Relaxed structures from a DFT study of interstitial Y in Si (Fd-3m)

They can include metastable forms and reference structures, such as a clean host or a free molecule. Learned potentials proposed many of the starting structures, and made any amorphous part.

A periodic cell (Si256Y, net moment 3 μB), relaxed in r2SCAN:
257
Lattice="-10.8885 10.8885 10.8885 10.8885 -10.8885 10.8885 10.8885 10.8885 -10.8885" pbc="T T T"
Si 10.881 8.171 -8.167
Si 8.166 10.891 -8.166
Si 6.809 9.53 -6.805
Si 8.167 8.161 -5.45
Si 10.886 5.443 -5.445
Si 5.444 10.889 -5.446
Si 4.093 4.086 -4.074
Si 14.942 4.068 -4.054
Si 6.809 6.796 -4.092
Si 12.246 6.804 -4.084
Si 9.529 9.518 -4.093
Si 6.805 12.25 -4.087
Si 5.45 2.723 -2.717
Si 10.881 2.72 -2.717
Si 16.323 2.718 -2.704
Si 2.723 5.444 -2.72
Si 8.167 5.437 -2.726
Si 13.594 5.445 -2.706
Si 5.442 8.15 -2.737
Si 10.888 8.164 -2.723
Si 8.169 10.879 -2.739
Si 5.434 13.614 -2.739
Si 4.091 1.365 -1.352
Si 9.523 1.361 -1.358
Si 6.808 4.083 -1.358
Si 12.24 4.078 -1.352
Si 4.083 6.802 -1.36
Si 9.529 6.794 -1.369
Si 6.819 9.498 -1.389
Si 4.054 12.264 -1.389
Si 14.962 1.358 -1.35
Si 1.369 4.086 -1.35
Si 5.356 10.801 -0.087
Si -0.002 0.001 0.002
Si 5.446 0.003 0.003
Si 10.887 0.002 0.001
Si 16.335 0.003 0.004
Si 2.726 2.723 0.007
Si 8.166 2.722 0.003
Si 13.605 2.72 0.007
Si -0.004 5.441 0.004
Si 5.444 5.442 0.001
Si 10.885 5.441 0.003
Si 8.169 8.148 -0.009
Si 2.706 8.15 -0.001
Si -0.003 10.889 0.001
Si 2.704 13.614 -0.009
Si -0.004 16.329 0.003
Si 6.681 12.126 1.238
Si 9.547 9.494 1.342
Si 4.049 14.991 1.341
Si 4.074 -1.351 1.359
Si 9.526 -1.357 1.362
Si 14.98 -1.353 1.366
Si 20.411 -1.359 1.362
Si 1.357 1.365 1.362
Si 6.806 1.362 1.363
Si 12.246 1.361 1.366
Si 17.695 1.362 1.363
Si -1.364 4.081 1.363
Si 4.085 4.083 1.366
Si 9.525 4.081 1.363
Si 14.974 4.079 1.362
Si 1.351 6.796 1.366
Si 6.805 6.801 1.362
Si 12.257 6.794 1.359
Si -1.362 9.53 1.366
Si 4.053 9.498 1.376
Si 1.356 12.25 1.362
Si -1.363 14.97 1.363
Si 1.35 17.702 1.359
Si 5.434 -2.705 2.719
Si 10.897 -2.705 2.726
Si 16.338 -2.718 2.724
Si 2.716 0.006 2.721
Si 8.166 0.003 2.723
Si 13.615 0.006 2.724
Si -0.004 2.722 2.723
Si 5.446 2.722 2.723
Si 10.885 2.722 2.723
Si 16.335 2.722 2.723
Si -2.723 5.441 2.723
Si 2.716 5.438 2.724
Si 8.166 5.441 2.723
Si 13.615 5.438 2.721
Si 5.434 8.148 2.726
Si 10.897 8.148 2.719
Si -0.007 8.161 2.724
Si 8.166 10.767 2.723
Si -2.723 10.891 2.723
Si 2.704 10.879 2.726
Si -0.004 13.61 2.723
Si 5.322 13.61 2.723
Si -2.723 16.329 2.723
Si 2.704 16.342 2.719
Si 4.054 -4.055 4.069
Si 9.546 -4.05 4.104
Si 14.982 -4.075 4.086
Si 1.351 -1.353 4.079
Si 6.805 -1.357 4.083
Si 12.258 -1.351 4.086
Si -1.363 1.362 4.082
Si 4.085 1.361 4.08
Si 9.525 1.362 4.082
Si 14.974 1.365 4.084
Si -4.082 4.081 4.082
Si 1.357 4.079 4.084
Si 6.806 4.081 4.082
Si 12.246 4.083 4.08
Si -1.366 6.802 4.083
Si 4.074 6.794 4.086
Si 9.526 6.801 4.083
Si 1.35 9.518 4.086
Si 6.785 9.494 4.104
Si 4.049 12.229 4.104
Si -1.363 12.251 4.082
Si -4.083 14.97 4.082
Si 1.356 14.971 4.083
Si -1.362 17.691 4.08
Si 10.892 -5.44 5.449
Si 2.706 -2.707 5.446
Si 13.611 -2.721 5.445
Si -0.004 0.003 5.441
Si 5.444 0.002 5.444
Si 10.885 0.003 5.442
Si -2.723 2.722 5.442
Si 2.726 2.72 5.438
Si 8.166 2.722 5.442
Si 13.605 2.723 5.438
Si -5.442 5.441 5.441
Si -0.002 5.443 5.443
Si 5.446 5.441 5.442
Si 10.887 5.442 5.444
Si -2.725 8.171 5.438
Si 2.72 8.165 5.445
Si -5.443 10.889 5.444
Si -0.004 10.891 5.442
Si 5.439 10.884 5.449
Si -2.723 13.61 5.442
Si -5.442 16.329 5.442
Si 5.356 -5.357 5.532
Si 8.169 -2.705 5.454
Si 8.162 8.148 5.454
Si 2.704 13.607 5.454
Si 9.547 -6.786 6.839
Si 6.819 -4.055 6.835
Si 12.251 -4.081 6.808
Si 4.083 -1.358 6.805
Si 9.529 -1.351 6.815
Si 14.972 -1.36 6.803
Si 1.369 1.358 6.795
Si 6.809 1.361 6.803
Si 12.24 1.365 6.797
Si -1.362 4.082 6.802
Si 4.091 4.078 6.797
Si 9.523 4.083 6.803
Si 14.962 4.086 6.795
Si -4.087 6.814 6.795
Si 1.359 6.804 6.803
Si 6.802 6.794 6.815
Si 12.248 6.802 6.805
Si -6.803 9.528 6.805
Si -1.366 9.536 6.797
Si 4.08 9.525 6.808
Si 9.512 9.498 6.835
Si 1.35 12.246 6.815
Si 6.785 12.229 6.839
Si -4.084 12.253 6.803
Si -1.362 14.967 6.803
Si 0.009 2.718 8.149
Si -2.726 5.453 8.149
Si 10.897 -8.163 8.185
Si 8.169 -5.435 8.185
Si 5.442 -2.707 8.182
Si 10.888 -2.721 8.168
Si 2.723 0 8.165
Si 8.167 0.006 8.172
Si 13.594 -0.002 8.151
Si 5.45 2.72 8.162
Si 10.881 2.723 8.162
Si 2.737 5.446 8.151
Si 8.164 5.438 8.172
Si 13.608 5.444 8.165
Si -5.445 8.167 8.165
Si 0.001 8.182 8.151
Si 5.443 8.165 8.168
Si 10.889 8.151 8.182
Si -8.152 10.887 8.182
Si -2.725 10.894 8.162
Si 2.72 10.888 8.168
Si 8.162 10.879 8.185
Si 9.526 -9.527 9.532
Si 6.805 -6.806 9.532
Si 4.083 -4.084 9.531
Si 9.529 -4.075 9.538
Si 1.363 -1.364 9.525
Si 6.809 -1.353 9.537
Si 12.246 -1.36 9.529
Si -1.342 1.341 9.495
Si 4.093 1.358 9.519
Si 9.527 1.365 9.531
Si -4.104 4.103 9.495
Si 1.389 4.068 9.499
Si 6.805 4.079 9.531
Si 12.238 4.086 9.519
Si -6.809 6.807 9.525
Si -1.377 6.834 9.499
Si 4.085 6.804 9.529
Si 9.522 6.796 9.537
Si -9.529 9.528 9.531
Si -4.087 9.538 9.519
Si 1.359 9.53 9.529
Si 6.802 9.518 9.539
Si -2.723 2.722 10.767
Si 0.087 5.531 10.802
Si 8.165 -8.167 10.892
Si 5.444 -5.445 10.891
Si 2.723 -2.724 10.889
Si 8.167 -2.718 10.895
Si 0.003 -0.004 10.885
Si 5.447 0.003 10.892
Si 2.739 2.718 10.88
Si 8.166 2.722 10.892
Si -5.449 5.448 10.885
Si 5.445 5.443 10.89
Si -8.169 8.168 10.889
Si -2.726 8.184 10.88
Si 2.737 8.181 10.887
Si 8.164 8.161 10.895
Si -1.239 4.206 12.127
Si 4.093 -1.37 12.247
Si 1.393 1.341 12.23
Si -4.104 6.838 12.23
Si 6.808 -4.086 12.25
Si 6.806 1.362 12.252
Si 4.087 4.082 12.25
Si 1.389 6.834 12.265
Si 6.805 6.802 12.254
Si 5.45 -2.727 13.609
Si 2.739 -0.01 13.608
Y -2.723 2.722 13.611
Si 0.121 2.722 13.611
Si 5.446 2.722 13.611
Si 2.739 5.453 13.615
Si -2.723 5.565 13.611
Si 4.091 -4.092 14.968
Si 1.389 -1.39 14.957
Si 6.805 -1.359 14.968
Si 4.087 1.361 14.972
Si 1.393 4.103 14.992
Si -1.239 1.238 15.095
Si -4.207 4.206 15.095
Si 2.737 -2.738 16.335
Si 2.739 2.725 16.342
Si 0.086 -0.088 16.421
Si -2.723 2.722 16.455
Si 1.389 1.376 17.723
